Relaxed crystal structures

In7SbSi8O28 (C2), relaxed in r2SCANh:
{"group": "C2", "cell": {"a": 12.592, "b": 8.632, "c": 10.291, "beta": 109.41}, "sites": [["In", "2a", 0, 0, 0], ["In", "2a", 0, 0.3861, 0], ["In", "2b", 0, 0.8997, 0.5], ["In", "4c", 0.2454, 0.8872, 0.2452], ["In", "4c", 0.2485, 0.5042, 0.2489], ["Sb", "2b", 0, 0.5091, 0.5], ["Si", "4c", 0.0057, 0.6939, 0.2142], ["Si", "4c", 0.0123, 0.2037, 0.7188], ["Si", "4c", 0.2423, 0.1928, 0.0394], ["Si", "4c", 0.2485, 0.7052, 0.5398], ["O", "4c", 0.0114, 0.1914, 0.8749], ["O", "4c", 0.0152, 0.6984, 0.3777], ["O", "4c", 0.0597, 0.8497, 0.173], ["O", "4c", 0.0614, 0.5398, 0.1726], ["O", "4c", 0.0631, 0.047, 0.6719], ["O", "4c", 0.0781, 0.3591, 0.7027], ["O", "4c", 0.1177, 0.2213, 0.3803], ["O", "4c", 0.1273, 0.6939, 0.8649], ["O", "4c", 0.1843, 0.0367, 0.0744], ["O", "4c", 0.1859, 0.3487, 0.0784], ["O", "4c", 0.1874, 0.859, 0.5762], ["O", "4c", 0.197, 0.552, 0.5899], ["O", "4c", 0.2343, 0.6976, 0.3772], ["O", "4c", 0.2428, 0.1905, 0.8826]]}

In8TiSi7O28 (Cm), relaxed in r2SCANh:
{"group": "Cm", "cell": {"a": 12.722, "b": 8.662, "c": 10.344, "beta": 111.04}, "sites": [["In", "4b", 0, 0.1871, 0], ["In", "4b", 0.004, 0.3071, 0.4897], ["In", "4b", 0.2466, 0.1972, 0.7506], ["In", "4b", 0.2501, 0.3082, 0.2471], ["Ti", "2a", 0.4762, 0, 0.7712], ["Si", "2a", 0.0097, 0, 0.7106], ["Si", "2a", 0.2421, 0, 0.0331], ["Si", "2a", 0.2626, 0, 0.4631], ["Si", "2a", 0.5087, 0, 0.2046], ["Si", "2a", 0.7444, 0, 0.5341], ["Si", "2a", 0.7558, 0, 0.9651], ["Si", "2a", 0.9959, 0, 0.2892], ["O", "2a", 0.0177, 0, 0.8713], ["O", "2a", 0.1267, 0, 0.3904], ["O", "2a", 0.2317, 0, 0.8712], ["O", "2a", 0.285, 0, 0.6302], ["O", "2a", 0.3761, 0, 0.1155], ["O", "2a", 0.4907, 0, 0.6051], ["O", "2a", 0.5177, 0, 0.3642], ["O", "2a", 0.6228, 0, 0.8778], ["O", "2a", 0.7364, 0, 0.3739], ["O", "2a", 0.7676, 0, 0.1265], ["O", "2a", 0.8769, 0, 0.6227], ["O", "2a", 0.9929, 0, 0.1313], ["O", "4b", 0.0635, 0.1551, 0.6668], ["O", "4b", 0.064, 0.3447, 0.1663], ["O", "4b", 0.1884, 0.1543, 0.076], ["O", "4b", 0.1896, 0.3444, 0.5742], ["O", "4b", 0.3108, 0.3458, 0.9264], ["O", "4b", 0.3128, 0.1549, 0.4163], ["O", "4b", 0.4283, 0.1769, 0.8248], ["O", "4b", 0.4384, 0.3448, 0.3237]]}

In8SnSi7O28 (Cm), relaxed in r2SCANh:
{"group": "Cm", "cell": {"a": 12.771, "b": 8.678, "c": 10.414, "beta": 111.3}, "sites": [["In", "4b", 0, 0.1855, 0], ["In", "4b", 0.0063, 0.3066, 0.4851], ["In", "4b", 0.2432, 0.2032, 0.7532], ["In", "4b", 0.25, 0.3084, 0.246], ["Sn", "2a", 0.4665, 0, 0.7627], ["Si", "2a", 0.0099, 0, 0.7104], ["Si", "2a", 0.2422, 0, 0.0315], ["Si", "2a", 0.2623, 0, 0.459], ["Si", "2a", 0.5087, 0, 0.2011], ["Si", "2a", 0.7455, 0, 0.533], ["Si", "2a", 0.7536, 0, 0.9678], ["Si", "2a", 0.9961, 0, 0.288], ["O", "2a", 0.0189, 0, 0.8706], ["O", "2a", 0.1266, 0, 0.3907], ["O", "2a", 0.2316, 0, 0.8697], ["O", "2a", 0.2868, 0, 0.6268], ["O", "2a", 0.3765, 0, 0.1114], ["O", "2a", 0.4977, 0, 0.5973], ["O", "2a", 0.5181, 0, 0.3596], ["O", "2a", 0.622, 0, 0.8849], ["O", "2a", 0.7371, 0, 0.3735], ["O", "2a", 0.7701, 0, 0.1301], ["O", "2a", 0.8777, 0, 0.6217], ["O", "2a", 0.9949, 0, 0.1319], ["O", "4b", 0.0631, 0.1556, 0.6657], ["O", "4b", 0.0643, 0.3448, 0.1638], ["O", "4b", 0.189, 0.1536, 0.0754], ["O", "4b", 0.191, 0.3439, 0.5725], ["O", "4b", 0.3097, 0.3467, 0.9303], ["O", "4b", 0.3126, 0.1544, 0.4132], ["O", "4b", 0.422, 0.1904, 0.8216], ["O", "4b", 0.4391, 0.3448, 0.3221]]}

LuIn7Si8O28 (C2), no spin, relaxed in r2SCANh:
{"group": "C2", "cell": {"a": 12.646, "b": 8.633, "c": 10.256, "beta": 109.93}, "sites": [["In", "2a", 0, 0, 0], ["In", "2a", 0, 0.384, 0], ["In", "2b", 0, 0.8852, 0.5], ["In", "4c", 0.2479, 0.883, 0.2479], ["In", "4c", 0.2494, 0.4995, 0.2495], ["Lu", "2b", 0, 0.4976, 0.5], ["Si", "4c", 0.0076, 0.693, 0.2128], ["Si", "4c", 0.0101, 0.1925, 0.7146], ["Si", "4c", 0.2427, 0.1916, 0.0383], ["Si", "4c", 0.2449, 0.6941, 0.5382], ["O", "4c", 0.0142, 0.191, 0.8741], ["O", "4c", 0.0174, 0.6939, 0.3743], ["O", "4c", 0.0625, 0.8474, 0.1703], ["O", "4c", 0.0618, 0.5367, 0.1718], ["O", "4c", 0.0627, 0.0356, 0.6727], ["O", "4c", 0.0688, 0.3461, 0.6781], ["O", "4c", 0.1215, 0.2027, 0.3788], ["O", "4c", 0.1254, 0.6937, 0.8719], ["O", "4c", 0.1869, 0.0362, 0.0777], ["O", "4c", 0.1864, 0.347, 0.0777], ["O", "4c", 0.1879, 0.8485, 0.5784], ["O", "4c", 0.1915, 0.5392, 0.5818], ["O", "4c", 0.2345, 0.6916, 0.376], ["O", "4c", 0.2367, 0.1898, 0.878]]}

BiIn7Si8O28 (C2), relaxed in r2SCANh:
{"group": "C2", "cell": {"a": 12.623, "b": 8.656, "c": 10.303, "beta": 109.41}, "sites": [["Bi", "2a", 0, 0, 0], ["In", "2a", 0, 0.3964, 0], ["In", "2b", 0, 0.5033, 0.5], ["In", "2b", 0, 0.8879, 0.5], ["In", "4c", 0.243, 0.3868, 0.7436], ["In", "4c", 0.2483, 0.0043, 0.7489], ["Si", "4c", 0.0056, 0.1966, 0.7126], ["Si", "4c", 0.013, 0.7021, 0.2183], ["Si", "4c", 0.2424, 0.6939, 0.5392], ["Si", "4c", 0.2497, 0.7051, 0.9599], ["O", "4c", 0.0101, 0.6933, 0.3734], ["O", "4c", 0.0174, 0.2049, 0.8749], ["O", "4c", 0.0596, 0.3502, 0.6686], ["O", "4c", 0.0608, 0.041, 0.6725], ["O", "4c", 0.0627, 0.5451, 0.1721], ["O", "4c", 0.08, 0.8554, 0.2003], ["O", "4c", 0.1152, 0.7268, 0.8843], ["O", "4c", 0.1273, 0.1952, 0.3666], ["O", "4c", 0.1843, 0.5386, 0.5741], ["O", "4c", 0.1856, 0.8496, 0.5776], ["O", "4c", 0.1889, 0.3563, 0.079], ["O", "4c", 0.2035, 0.0497, 0.0914], ["O", "4c", 0.2351, 0.1973, 0.8771], ["O", "4c", 0.2418, 0.6907, 0.382]]}

In8GeSi7O28 (Cm), relaxed in r2SCANh:
{"group": "Cm", "cell": {"a": 12.7, "b": 8.634, "c": 10.281, "beta": 110.37}, "sites": [["In", "4b", 0, 0.1896, 0], ["In", "4b", 0.001, 0.3066, 0.494], ["In", "4b", 0.2472, 0.1944, 0.7495], ["In", "4b", 0.2494, 0.3082, 0.2481], ["Ge", "2a", 0.485, 0, 0.7798], ["Si", "2a", 0.0072, 0, 0.7109], ["Si", "2a", 0.2421, 0, 0.0352], ["Si", "2a", 0.2589, 0, 0.4623], ["Si", "2a", 0.5074, 0, 0.2082], ["Si", "2a", 0.7425, 0, 0.5355], ["Si", "2a", 0.7578, 0, 0.9637], ["Si", "2a", 0.9934, 0, 0.2877], ["O", "2a", 0.0159, 0, 0.8723], ["O", "2a", 0.1247, 0, 0.3817], ["O", "2a", 0.2325, 0, 0.8733], ["O", "2a", 0.2724, 0, 0.6261], ["O", "2a", 0.3752, 0, 0.1198], ["O", "2a", 0.4854, 0, 0.6123], ["O", "2a", 0.5157, 0, 0.3688], ["O", "2a", 0.6264, 0, 0.8759], ["O", "2a", 0.7347, 0, 0.3746], ["O", "2a", 0.767, 0, 0.1252], ["O", "2a", 0.8748, 0, 0.6237], ["O", "2a", 0.9882, 0, 0.128], ["O", "4b", 0.0619, 0.1555, 0.6688], ["O", "4b", 0.0629, 0.3447, 0.1687], ["O", "4b", 0.1875, 0.1549, 0.0769], ["O", "4b", 0.1873, 0.3444, 0.5757], ["O", "4b", 0.3117, 0.1554, 0.4183], ["O", "4b", 0.3128, 0.3447, 0.924], ["O", "4b", 0.431, 0.1677, 0.8253], ["O", "4b", 0.437, 0.3446, 0.3253]]}

In7GaSi8O28 (C2), relaxed in r2SCANh:
{"group": "C2", "cell": {"a": 12.602, "b": 8.531, "c": 10.176, "beta": 110.32}, "sites": [["In", "2a", 0, 0, 0], ["In", "2a", 0, 0.3861, 0], ["In", "2b", 0, 0.8824, 0.5], ["In", "4c", 0.2464, 0.3881, 0.7454], ["In", "4c", 0.2484, 0.0014, 0.7495], ["Ga", "2b", 0, 0.5042, 0.5], ["Si", "4c", 0.0017, 0.1939, 0.7075], ["Si", "4c", 0.0082, 0.6903, 0.2155], ["Si", "4c", 0.2364, 0.6871, 0.5359], ["Si", "4c", 0.2421, 0.1939, 0.0358], ["O", "4c", 0.0129, 0.6825, 0.3771], ["O", "4c", 0.0169, 0.1956, 0.8729], ["O", "4c", 0.0475, 0.3532, 0.6559], ["O", "4c", 0.0622, 0.0397, 0.6694], ["O", "4c", 0.063, 0.8496, 0.177], ["O", "4c", 0.0649, 0.5363, 0.173], ["O", "4c", 0.1245, 0.6902, 0.8767], ["O", "4c", 0.1328, 0.1703, 0.3677], ["O", "4c", 0.1732, 0.5322, 0.5691], ["O", "4c", 0.1859, 0.8473, 0.5773], ["O", "4c", 0.1873, 0.0369, 0.0781], ["O", "4c", 0.1883, 0.3506, 0.0779], ["O", "4c", 0.2324, 0.1973, 0.8729], ["O", "4c", 0.2346, 0.6933, 0.3766]]}

In7AlSi8O28 (C2), relaxed in r2SCANh:
{"group": "C2", "cell": {"a": 12.578, "b": 8.498, "c": 10.153, "beta": 110.32}, "sites": [["In", "2a", 0, 0, 0], ["In", "2a", 0, 0.3865, 0], ["In", "2b", 0, 0.8812, 0.5], ["In", "4c", 0.2473, 0.3891, 0.7441], ["In", "4c", 0.2476, 0.0014, 0.7494], ["Al", "2b", 0, 0.5042, 0.5], ["Si", "4c", 0.0011, 0.1942, 0.2948], ["Si", "4c", 0.0081, 0.689, 0.2169], ["Si", "4c", 0.2344, 0.6835, 0.5362], ["Si", "4c", 0.2419, 0.1942, 0.035], ["O", "4c", 0.0116, 0.6775, 0.3782], ["O", "4c", 0.0168, 0.1966, 0.872], ["O", "4c", 0.0391, 0.3545, 0.6487], ["O", "4c", 0.0618, 0.0406, 0.6683], ["O", "4c", 0.0627, 0.8498, 0.1789], ["O", "4c", 0.0657, 0.5362, 0.1733], ["O", "4c", 0.1245, 0.689, 0.8771], ["O", "4c", 0.1358, 0.1597, 0.3645], ["O", "4c", 0.1674, 0.5297, 0.5667], ["O", "4c", 0.1858, 0.8457, 0.5777], ["O", "4c", 0.187, 0.0365, 0.0774], ["O", "4c", 0.1886, 0.3513, 0.0777], ["O", "4c", 0.2321, 0.1992, 0.8717], ["O", "4c", 0.235, 0.6926, 0.3778]]}

YIn7Si8O28 (C2), relaxed in r2SCANh:
{"group": "C2", "cell": {"a": 12.64, "b": 8.641, "c": 10.272, "beta": 109.76}, "sites": [["Y", "2a", 0, 0, 0], ["In", "2a", 0, 0.3916, 0], ["In", "2b", 0, 0.5061, 0.5], ["In", "2b", 0, 0.8902, 0.5], ["In", "4c", 0.2455, 0.3887, 0.7462], ["In", "4c", 0.2491, 0.0054, 0.7494], ["Si", "4c", 0.0069, 0.1989, 0.7127], ["Si", "4c", 0.0113, 0.7, 0.2155], ["Si", "4c", 0.2426, 0.6969, 0.5385], ["Si", "4c", 0.247, 0.2024, 0.0387], ["O", "4c", 0.0123, 0.6967, 0.3731], ["O", "4c", 0.0176, 0.2015, 0.8741], ["O", "4c", 0.0614, 0.0425, 0.672], ["O", "4c", 0.0614, 0.3528, 0.6691], ["O", "4c", 0.0622, 0.5424, 0.1725], ["O", "4c", 0.0735, 0.8527, 0.184], ["O", "4c", 0.1186, 0.7193, 0.8828], ["O", "4c", 0.126, 0.1987, 0.3706], ["O", "4c", 0.1858, 0.5417, 0.5763], ["O", "4c", 0.1861, 0.8525, 0.5775], ["O", "4c", 0.1882, 0.3554, 0.0787], ["O", "4c", 0.1969, 0.0472, 0.0856], ["O", "4c", 0.2343, 0.1976, 0.876], ["O", "4c", 0.238, 0.6946, 0.3791]]}

ScIn7Si8O28 (C2), relaxed in r2SCANh:
{"group": "C2", "cell": {"a": 12.635, "b": 8.595, "c": 10.22, "beta": 110.18}, "sites": [["Sc", "2a", 0, 0, 0], ["In", "2a", 0, 0.3816, 0], ["In", "2b", 0, 0.4979, 0.5], ["In", "2b", 0, 0.8825, 0.5], ["In", "4c", 0.2487, 0.8828, 0.2488], ["In", "4c", 0.2498, 0.4981, 0.25], ["Si", "4c", 0.007, 0.6899, 0.212], ["Si", "4c", 0.0082, 0.1903, 0.7137], ["Si", "4c", 0.2411, 0.1885, 0.0373], ["Si", "4c", 0.2425, 0.6907, 0.5374], ["O", "4c", 0.0157, 0.1865, 0.8753], ["O", "4c", 0.0164, 0.6906, 0.3744], ["O", "4c", 0.0594, 0.8457, 0.1671], ["O", "4c", 0.063, 0.0346, 0.672], ["O", "4c", 0.0634, 0.3465, 0.6733], ["O", "4c", 0.063, 0.5341, 0.1719], ["O", "4c", 0.1247, 0.1915, 0.3743], ["O", "4c", 0.1266, 0.684, 0.8727], ["O", "4c", 0.1827, 0.0341, 0.0759], ["O", "4c", 0.1871, 0.3457, 0.0777], ["O", "4c", 0.1872, 0.8465, 0.5779], ["O", "4c", 0.1877, 0.5347, 0.5787], ["O", "4c", 0.2345, 0.1901, 0.8762], ["O", "4c", 0.2345, 0.691, 0.3757]]}
